Relaxed structures: Fm-3m LiF(100) on R-3m GaGeTe(0001)

9 cells of LiF(100) on 5 of GaGeTe(0001), with [001] along [1-210]; the film is strained by +2.2% and −1.7% in the plane and +0.1% along its normal. The learned potential PET-MAD placed the film on the substrate, for up to three pairs of terminations. DFT then relaxed up to 6 Å on each side of the interface, with the rest of the substrate held and the rest of the film rigid, and the same atoms of each slab alone.

The interface (81 F, 20 Ga, 20 Ge, 81 Li and 20 Te atoms), relaxed in r2SCAN+rVV10:
222
Lattice="4.0539 0 0 -2.0269 17.5538 0 0 0 53.76" pbc="T T F"
Te 0.008 0.002 7.332
Te 2.035 3.513 7.332
Te 0.008 7.024 7.332
Te 2.035 10.535 7.332
Te 0.008 14.045 7.332
Ga 2.033 1.173 8.589
Ga 0.007 4.684 8.589
Ga 2.033 8.194 8.589
Ga 0.007 11.705 8.589
Ga 2.033 15.216 8.589
Ge 2.028 1.17 11.012
Ge 0.001 4.681 11.012
Ge 2.028 8.192 11.012
Ge 0.001 11.702 11.012
Ge 2.028 15.213 11.012
Ge 0 2.341 11.824
Ge 2.027 5.851 11.824
Ge 0 9.362 11.824
Ge 2.027 12.873 11.824
Ge 0 16.384 11.824
Ga 0 2.341 14.248
Ga 2.027 5.851 14.248
Ga 0 9.362 14.248
Ga 2.027 12.873 14.248
Ga 0 16.384 14.248
Te 0 0 15.508
Te 2.027 3.511 15.508
Te 0 7.021 15.508
Te 2.027 10.532 15.508
Te 0 14.043 15.508
Te 0 2.341 19.074
Te 2.027 5.851 19.074
Te 0 9.362 19.074
Te 2.027 12.873 19.074
Te 0 16.384 19.074
Ga 0 0 20.334
Ga 2.027 3.511 20.334
Ga 0 7.021 20.334
Ga 2.027 10.532 20.334
Ga 0 14.043 20.334
Ge 0 0 22.759
Ge 2.027 3.511 22.759
Ge 0 7.021 22.759
Ge 2.027 10.532 22.759
Ge 0 14.043 22.759
Ge 2.027 1.171 23.549
Ge 0 4.683 23.558
Ge 2.027 8.194 23.551
Ge 0 11.704 23.553
Ge 2.027 15.216 23.555
Ga 2.026 1.174 25.97
Ga -0.002 4.692 25.984
Ga 2.024 8.204 25.972
Ga -0.001 11.711 25.977
Ga 2.025 15.231 25.98
Te -0.001 2.338 27.226
Te 2.025 5.87 27.236
Te -0.003 9.366 27.233
Te 2.026 12.886 27.229
Te -0.002 16.395 27.243
F 1.989 0.973 30.495
F 1.988 4.85 30.539
F -0.037 6.81 30.493
Li 1.989 6.811 30.545
Li -0.038 8.769 30.537
F 1.99 8.769 30.494
F -0.039 10.732 30.521
F -0.038 14.604 30.502
Li -0.038 16.567 30.534
F 1.99 16.567 30.496
Li -0.038 0.969 30.556
F -0.039 2.925 30.559
Li 1.989 2.914 30.589
Li -0.038 4.864 30.585
Li 1.989 10.719 30.578
Li -0.038 12.667 30.59
F 1.988 12.662 30.57
Li 1.989 14.613 30.567
F -0.038 0.959 32.516
Li 1.989 0.961 32.502
Li -0.038 2.914 32.519
F 1.989 2.91 32.535
F -0.038 4.872 32.532
Li 1.989 4.866 32.514
Li -0.038 6.819 32.498
F 1.989 6.818 32.511
F -0.038 8.764 32.507
Li 1.989 8.763 32.496
Li -0.038 10.714 32.51
F 1.989 10.709 32.527
F -0.038 12.669 32.537
Li 1.989 12.667 32.522
Li -0.038 14.62 32.505
F 1.989 14.624 32.521
F -0.038 16.568 32.506
Li 1.989 16.568 32.495
Li -0.038 0.962 34.5
F 1.989 0.961 34.503
F -0.038 2.913 34.508
Li 1.989 2.913 34.505
Li -0.038 4.868 34.504
F 1.989 4.867 34.507
F -0.038 6.818 34.502
Li 1.989 6.817 34.499
Li -0.038 8.765 34.498
F 1.989 8.764 34.502
F -0.038 10.714 34.505
Li 1.989 10.713 34.502
Li -0.038 12.667 34.505
F 1.989 12.667 34.508
F -0.038 14.62 34.504
Li 1.989 14.62 34.501
Li -0.038 16.568 34.498
F 1.989 16.568 34.502
F -0.038 0.964 36.49
Li 1.989 0.964 36.49
Li -0.038 2.915 36.49
F 1.989 2.915 36.49
F -0.038 4.865 36.49
Li 1.989 4.865 36.49
Li -0.038 6.815 36.49
F 1.989 6.815 36.49
F -0.038 8.766 36.49
Li 1.989 8.766 36.49
Li -0.038 10.716 36.49
F 1.989 10.716 36.49
F -0.038 12.667 36.49
Li 1.989 12.667 36.49
Li -0.038 14.617 36.49
F 1.989 14.617 36.49
F -0.038 16.567 36.49
Li 1.989 16.567 36.49
Li -0.038 0.964 38.475
F 1.989 0.964 38.475
F -0.038 2.915 38.475
Li 1.989 2.915 38.475
Li -0.038 4.865 38.475
F 1.989 4.865 38.475
F -0.038 6.815 38.475
Li 1.989 6.815 38.475
Li -0.038 8.766 38.475
F 1.989 8.766 38.475
F -0.038 10.716 38.475
Li 1.989 10.716 38.475
Li -0.038 12.667 38.475
F 1.989 12.667 38.475
F -0.038 14.617 38.475
Li 1.989 14.617 38.475
Li -0.038 16.567 38.475
F 1.989 16.567 38.475
F -0.038 0.964 40.461
Li 1.989 0.964 40.461
Li -0.038 2.915 40.461
F 1.989 2.915 40.461
F -0.038 4.865 40.461
Li 1.989 4.865 40.461
Li -0.038 6.815 40.461
F 1.989 6.815 40.461
F -0.038 8.766 40.461
Li 1.989 8.766 40.461
Li -0.038 10.716 40.461
F 1.989 10.716 40.461
F -0.038 12.667 40.461
Li 1.989 12.667 40.461
Li -0.038 14.617 40.461
F 1.989 14.617 40.461
F -0.038 16.567 40.461
Li 1.989 16.567 40.461
Li -0.038 0.964 42.446
F 1.989 0.964 42.446
F -0.038 2.915 42.446
Li 1.989 2.915 42.446
Li -0.038 4.865 42.446
F 1.989 4.865 42.446
F -0.038 6.815 42.446
Li 1.989 6.815 42.446
Li -0.038 8.766 42.446
F 1.989 8.766 42.446
F -0.038 10.716 42.446
Li 1.989 10.716 42.446
Li -0.038 12.667 42.446
F 1.989 12.667 42.446
F -0.038 14.617 42.446
Li 1.989 14.617 42.446
Li -0.038 16.567 42.446
F 1.989 16.567 42.446
F -0.037 0.964 44.433
Li 1.996 0.965 44.444
Li -0.031 2.915 44.444
F 1.989 2.915 44.433
F -0.037 4.865 44.433
Li 1.996 4.865 44.444
Li -0.031 6.816 44.444
F 1.989 6.815 44.433
F -0.037 8.766 44.433
Li 1.996 8.766 44.444
Li -0.031 10.717 44.444
F 1.99 10.716 44.433
F -0.037 12.667 44.433
Li 1.996 12.667 44.444
Li -0.031 14.617 44.444
F 1.99 14.617 44.433
F -0.037 16.567 44.433
Li 1.996 16.568 44.444
Li -0.035 0.962 46.377
Li 1.992 2.913 46.377
Li -0.035 4.863 46.377
Li 1.992 6.814 46.377
Li -0.035 8.764 46.377
Li 1.992 10.714 46.377
Li -0.035 12.665 46.377
Li 1.992 14.615 46.377
Li -0.035 16.566 46.377
F 1.991 0.965 46.459
F -0.036 2.915 46.459
F 1.991 4.866 46.459
F -0.036 6.816 46.459
F 1.991 8.767 46.459
F -0.036 10.717 46.459
F 1.991 12.667 46.459
F -0.036 14.618 46.459
F 1.991 16.568 46.459

The strained slab of Fm-3m LiF(100) alone (81 F and 81 Li atoms), relaxed in r2SCAN+rVV10:
162
Lattice="4.0539 0 0 -2.0269 17.5538 0 0 0 30.24" pbc="T T F"
Li -0.036 0.964 7.21
F 1.989 0.964 7.151
F -0.038 2.915 7.151
Li 1.989 2.915 7.21
Li -0.037 4.864 7.21
F 1.989 4.865 7.152
F -0.038 6.815 7.152
Li 1.99 6.815 7.211
Li -0.038 8.765 7.211
F 1.989 8.766 7.152
F -0.038 10.716 7.152
Li 1.99 10.716 7.211
Li -0.035 12.666 7.212
F 1.989 12.666 7.152
F -0.038 14.617 7.152
Li 1.992 14.616 7.211
Li -0.036 16.567 7.21
F 1.989 16.567 7.151
Li 1.989 0.964 9.15
F -0.038 0.965 9.162
Li -0.039 2.914 9.151
F 1.989 2.915 9.163
F -0.038 4.865 9.163
Li 1.988 4.865 9.151
Li -0.038 6.815 9.151
F 1.988 6.816 9.163
F -0.038 8.766 9.163
Li 1.987 8.766 9.151
Li -0.039 10.716 9.152
F 1.989 10.717 9.164
F -0.038 12.667 9.163
Li 1.989 12.666 9.151
Li -0.038 14.618 9.152
F 1.989 14.618 9.163
F -0.038 16.568 9.163
Li 1.988 16.568 9.15
Li -0.039 0.965 11.15
F 1.988 0.965 11.148
F -0.039 2.915 11.148
Li 1.988 2.915 11.149
Li -0.04 4.865 11.149
F 1.988 4.866 11.148
F -0.039 6.816 11.148
Li 1.987 6.816 11.149
Li -0.041 8.765 11.149
F 1.988 8.766 11.149
F -0.039 10.717 11.149
Li 1.989 10.717 11.15
Li -0.039 12.667 11.149
F 1.988 12.668 11.148
F -0.039 14.618 11.148
Li 1.988 14.618 11.149
Li -0.043 16.569 11.149
F 1.989 16.569 11.148
F -0.04 0.966 13.137
Li 1.987 0.966 13.137
Li -0.04 2.916 13.137
F 1.987 2.916 13.137
F -0.04 4.866 13.137
Li 1.987 4.866 13.137
Li -0.04 6.817 13.137
F 1.987 6.817 13.137
F -0.04 8.767 13.137
Li 1.987 8.767 13.137
Li -0.04 10.718 13.137
F 1.987 10.718 13.137
F -0.04 12.668 13.137
Li 1.987 12.668 13.137
Li -0.04 14.618 13.137
F 1.987 14.618 13.137
F -0.04 16.569 13.137
Li 1.987 16.569 13.137
Li -0.04 0.966 15.122
F 1.987 0.966 15.122
F -0.04 2.916 15.122
Li 1.987 2.916 15.122
Li -0.04 4.866 15.122
F 1.987 4.866 15.122
F -0.04 6.817 15.122
Li 1.987 6.817 15.122
Li -0.04 8.767 15.122
F 1.987 8.767 15.122
F -0.04 10.718 15.122
Li 1.987 10.718 15.122
Li -0.04 12.668 15.122
F 1.987 12.668 15.122
F -0.04 14.618 15.122
Li 1.987 14.618 15.122
Li -0.04 16.569 15.122
F 1.987 16.569 15.122
F -0.04 0.966 17.107
Li 1.987 0.966 17.107
Li -0.04 2.916 17.107
F 1.987 2.916 17.107
F -0.04 4.866 17.107
Li 1.987 4.866 17.107
Li -0.04 6.817 17.107
F 1.987 6.817 17.107
F -0.04 8.767 17.107
Li 1.987 8.767 17.107
Li -0.04 10.718 17.107
F 1.987 10.718 17.107
F -0.04 12.668 17.107
Li 1.987 12.668 17.107
Li -0.04 14.618 17.107
F 1.987 14.618 17.107
F -0.04 16.569 17.107
Li 1.987 16.569 17.107
Li -0.04 0.966 19.092
F 1.987 0.966 19.092
F -0.04 2.916 19.092
Li 1.987 2.916 19.092
Li -0.04 4.866 19.092
F 1.987 4.866 19.092
F -0.04 6.817 19.092
Li 1.987 6.817 19.092
Li -0.04 8.767 19.092
F 1.987 8.767 19.092
F -0.04 10.718 19.092
Li 1.987 10.718 19.092
Li -0.04 12.668 19.092
F 1.987 12.668 19.092
F -0.04 14.618 19.092
Li 1.987 14.618 19.092
Li -0.04 16.569 19.092
F 1.987 16.569 19.092
F -0.039 0.966 21.08
Li 1.994 0.966 21.091
Li -0.033 2.916 21.091
F 1.988 2.916 21.08
F -0.039 4.866 21.08
Li 1.994 4.867 21.091
Li -0.033 6.817 21.091
F 1.988 6.817 21.08
F -0.039 8.767 21.08
Li 1.994 8.768 21.091
Li -0.033 10.718 21.091
F 1.988 10.718 21.08
F -0.039 12.668 21.08
Li 1.994 12.668 21.091
Li -0.032 14.619 21.091
F 1.988 14.618 21.08
F -0.039 16.569 21.08
Li 1.994 16.569 21.091
Li -0.037 0.964 23.024
Li 1.99 2.914 23.024
Li -0.037 4.864 23.024
Li 1.99 6.815 23.024
Li -0.037 8.765 23.024
Li 1.99 10.716 23.024
Li -0.037 12.666 23.024
Li 1.99 14.617 23.024
Li -0.037 16.567 23.024
F 1.989 0.966 23.106
F -0.038 2.917 23.106
F 1.989 4.867 23.106
F -0.038 6.818 23.106
F 1.989 8.768 23.106
F -0.038 10.718 23.106
F 1.989 12.669 23.106
F -0.038 14.619 23.106
F 1.989 16.57 23.106
